Crystal record: Cu2MgIn2Se5 (Cm)

Cu2MgIn2Se5 was derived from Cu2CdIn2Se5 (Cm; itself a constructed crystal) by replacing Cd by Mg.

We optimised the atoms and lattice with plane-wave r2SCAN in our DFT code, keeping the symmetry. We then ran the hybrid HSE06 (VASP) on the result. For comparison we relaxed it with PBEsol (our DFT code).

Computing times, on virtual CPUs of a shared AMD EPYC server
Method | k-points | One run
r2SCAN (our DFT code) | 6×4×6 | 3.3 min on 1 CPU
PBEsol (our DFT code) | 6×4×6 | 2.1 min on 1 CPU
SCAN0 (VASP) | 3×2×3 | not given
HSE06 (VASP) | 3×2×3 | not given
One run is the wall time to compute the 10-atom cell from scratch, at fixed geometry with those k-points, plus any analysis of its bands, orbitals and charges, which differs between methods.

The crystal is monoclinic, Cm (No. 8), with a = 21.499 Å, b = 4.149 Å, c = 5.805 Å, β = 105.6°. Its sites are Cu 2a (0.9975, 0, 0.000), 2a (0.1927, 0, 0.203); Se 2a (0.0952, 0, 0.333), 2a (0.2915, 0, 0.536), 2a (0.4959, 0, 0.786), 2a (0.6948, 0, 0.989), 2a (0.9020, 0, 0.157); Mg 2a (0.4008, 0, 0.416); In 2a (0.5938, 0, 0.609), 2a (0.7948, 0, 0.820). Mg has 4 Se at 2.54 to 2.62 Å; In has 4 Se at 2.58 to 2.65 Å; Cu has 4 Se at 2.41 to 2.46 Å.

At 0 K, r2SCAN finds no imaginary vibration at the zone centre.

Property | Method and value
Band gap (eV) | r2SCAN gives 0.12, HSE06 gives 0.90, PBEsol gives 0.00
Formation energy (eV/atom) | r2SCAN gives −0.722, PBEsol gives −0.550
Volume per atom (Å³) | r2SCAN gives 24.94, PBEsol gives 24.51
Bulk modulus (GPa) | PBEsol gives 59
Shear modulus (GPa) | PBEsol gives 20
Debye temperature from elasticity (K) | PBEsol gives 225

The r2SCAN gap is so narrow that the bands may be crossed or inverted. SCAN0 typically makes a semiconductor's gap 0.7 eV too wide. The hybrid SCAN0 in the program VASP disagrees on the band gap, giving 1.67 eV.